Relaxed structures: Hg0.125Zn0.875Te/GaSb on GaSb(110)

Each layer is strained to the substrate's lattice, and an alloy is one quasirandom cell.

A superlattice of the two layers (Ga32Hg4Sb32Te32Zn28), relaxed in r2SCAN:
128
Lattice="8.6394 0 0 0 12.218 0 0 0 34.715" pbc="T T T"
Hg 0.008 0.082 0.956
Te 2.157 4.528 1.107
Te 6.481 4.528 1.14
Zn 4.319 6.087 1.063
Zn 8.638 6.093 1.066
Te 2.243 10.57 1.143
Te 6.403 10.58 1.12
Zn 4.322 12.207 1.075
Te 4.324 1.436 3.304
Zn 2.175 2.972 3.265
Zn 6.471 2.977 3.312
Te 4.326 7.539 3.279
Te 8.633 7.556 3.277
Zn 2.167 9.05 3.309
Zn 6.472 9.048 3.263
Te 0.003 1.506 3.394
Te 2.17 4.618 5.308
Zn 4.346 6.062 5.445
Zn 8.613 6.058 5.447
Te 6.479 10.551 5.427
Zn 4.342 12.098 5.442
Zn 8.62 12.084 5.441
Te 6.468 4.521 5.457
Te 2.163 10.593 5.457
Te 8.545 1.426 7.539
Te 4.433 1.337 7.634
Hg 2.198 3.006 7.585
Zn 6.467 2.999 7.612
Te 0.004 7.539 7.634
Te 4.32 7.518 7.628
Zn 6.472 9.042 7.604
Zn 2.17 9.052 7.609
Te 6.484 4.486 9.802
Zn 4.346 6.042 9.824
Zn 8.619 6.043 9.817
Te 2.268 10.504 9.806
Te 6.391 10.479 9.809
Zn 4.346 12.109 9.83
Te 2.164 4.575 9.898
Hg 0.002 12.129 9.876
Te 4.333 1.44 11.977
Zn 2.2 2.999 12.002
Zn 6.469 3.005 11.996
Te 4.335 7.533 12.008
Te 8.632 7.559 11.983
Zn 2.174 9.045 11.994
Zn 6.473 9.045 11.994
Te 0.012 1.543 12.138
Te 2.172 4.587 14.082
Zn 8.624 6.039 14.141
Te 2.163 10.6 14.127
Te 6.482 10.574 14.127
Zn 4.338 12.1 14.12
Te 6.476 4.508 14.165
Zn 4.342 6.043 14.171
Zn 8.627 12.095 14.174
Te 4.4 1.393 16.29
Te 8.558 1.396 16.328
Te 0 7.599 16.302
Te 4.32 7.609 16.317
Zn 6.478 3.027 16.362
Zn 2.158 9.166 16.36
Zn 6.482 9.162 16.374
Hg 2.162 3.114 16.487
Sb 6.474 4.596 18.449
Sb 2.154 10.709 18.458
Sb 6.477 10.679 18.492
Sb 2.156 4.736 18.635
Ga 4.362 6.162 18.584
Ga 8.588 6.16 18.577
Ga 4.329 12.194 18.564
Ga 8.622 12.196 18.581
Sb 4.317 1.614 20.647
Sb 8.63 1.617 20.654
Ga 2.155 3.138 20.72
Ga 6.472 3.154 20.658
Sb 4.325 7.744 20.691
Sb 8.622 7.743 20.688
Ga 2.154 9.26 20.658
Ga 6.472 9.272 20.708
Ga 0 0.095 22.818
Ga 4.311 0.095 22.821
Sb 6.474 4.662 22.831
Ga 4.315 6.188 22.83
Ga 8.636 6.188 22.832
Sb 2.155 10.776 22.829
Sb 2.156 4.661 22.873
Sb 6.475 10.796 22.855
Sb 4.312 1.615 24.99
Sb 8.636 1.62 24.977
Ga 2.155 3.143 25.028
Ga 6.472 3.142 24.996
Sb 4.315 7.722 24.985
Sb 8.633 7.722 24.991
Ga 2.154 9.25 24.994
Ga 6.473 9.251 25.002
Ga 4.317 0.084 27.148
Ga 8.636 0.084 27.121
Ga 4.318 6.2 27.147
Sb 2.157 4.673 27.176
Sb 6.476 4.668 27.16
Ga 8.635 6.199 27.157
Sb 2.155 10.777 27.157
Sb 6.478 10.777 27.161
Sb 4.316 1.605 29.315
Sb 8.636 1.604 29.276
Ga 2.156 3.133 29.325
Ga 6.476 3.133 29.321
Sb 4.317 7.743 29.293
Sb 8.635 7.724 29.319
Ga 2.151 9.258 29.328
Ga 6.48 9.258 29.328
Ga 8.638 0.078 31.427
Ga 4.319 6.222 31.442
Ga 4.318 0.096 31.489
Sb 2.169 4.695 31.456
Sb 6.467 4.693 31.462
Ga 8.638 6.212 31.49
Sb 2.162 10.774 31.504
Sb 6.473 10.775 31.498
Sb 0.001 1.681 33.507
Ga 2.204 3.108 33.554
Ga 6.435 3.105 33.568
Ga 2.175 9.142 33.593
Ga 6.462 9.14 33.58
Sb 4.318 1.544 33.694
Sb 4.319 7.618 33.666
Sb 8.638 7.655 33.695
